Relaxed structures from a DFT study of the aqueous cleavage of the Al-N bond of [Al(OH)3-NH2]⁻ (a cluster model of AlN in an alkali) by H2O2 (keeping its O-O bond); 3 further explicit waters

They can include metastable forms and fragments. Learned potentials proposed many of the starting structures.

The reactants' complex (1 Al, 13 H, 1 N and 8 O atoms, charge -1, singlet), relaxed in B3LYP-D4 in a continuum of water:
23
pbc="F F F"
O 0.89 -0.917 0.904
Al -0.063 0.618 1.152
O -0.418 1.089 2.852
O 1.383 1.761 0.851
N -1.72 -0.657 1.286
O -1.436 -0.009 -2.323
O -0.112 -0.478 -2.666
O 1.985 1.284 -1.76
O 0.056 -2.531 -0.98
O -0.994 1.407 -0.205
H 1.823 -0.743 0.718
H 0.172 1.777 3.189
H 2.145 1.608 1.427
H -1.9 -1.16 0.413
H -2.579 -0.147 1.509
H -1.268 0.549 -1.485
H -0.023 -1.305 -2.107
H 1.252 0.702 -2.048
H 1.797 1.466 -0.799
H 0.754 -3.175 -1.171
H 0.407 -1.963 -0.221
H -0.544 2.192 -0.546
H -1.606 -1.367 2.012

The products' complex (1 Al, 13 H, 1 N and 8 O atoms, charge -1, singlet), relaxed in B3LYP-D4 in a continuum of water:
23
pbc="F F F"
O -1.234 1.287 -2.922
Al -0.756 0.921 -1.272
O 0.766 1.692 -0.806
O -2.027 1.419 -0.153
N 2.421 -1.633 -0.222
O 0.335 -1.333 -1.88
O -0.7 -0.856 -0.959
O -0.341 -1.309 1.732
O -2.552 0.321 2.23
O 1.472 0.873 1.73
H -0.548 1.283 -3.603
H 1.512 1.606 -1.415
H -2.37 2.319 -0.226
H 2.438 -0.839 0.424
H 2.353 -2.478 0.35
H 1.138 -1.459 -1.259
H 3.331 -1.665 -0.688
H -0.405 -1.246 0.748
H -1.146 -0.829 2.033
H -2.406 0.744 1.338
H -3.406 -0.131 2.158
H 1.254 1.207 0.826
H 0.869 0.105 1.837

An intermediate (1 Al, 13 H, 1 N and 8 O atoms, charge -1, singlet), relaxed in B3LYP-D4 in a continuum of water:
23
pbc="F F F"
O 0.63 1.087 0.915
Al 0.178 0.793 -0.822
O 0.814 1.951 -2.029
O -0.948 -0.518 -1.335
N -1.497 1.988 -0.628
O 2.803 0.061 -0.198
O 1.633 -0.461 -0.905
O 1.278 -2.711 0.438
O -2.407 -1.176 0.896
O 0.022 -1.121 2.385
H 0.347 1.908 1.338
H 1.67 1.699 -2.4
H -0.521 -1.357 -1.555
H -2.156 1.618 0.063
H -1.281 2.947 -0.343
H 2.355 0.565 0.522
H 1.387 -1.882 -0.121
H 0.453 -1.794 1.811
H 0.618 -3.243 -0.03
H -1.949 -0.948 0.048
H -2.014 2.059 -1.509
H 0.246 -0.271 1.923
H -1.663 -1.199 1.535

A reactant or product on its own (1 Al, 4 H and 5 O atoms, charge -1, singlet), relaxed in B3LYP-D4 in a continuum of water:
10
pbc="F F F"
O -1.893 0.469 -0.907
O -1.399 -0.006 0.387
Al 0.392 -0.216 0.207
O 0.925 -0.736 1.799
O 1.176 1.294 -0.242
O 0.772 -1.436 -1.002
H -2.062 1.412 -0.732
H 0.771 -0.137 2.542
H 0.995 1.643 -1.126
H 0.323 -2.288 -0.926
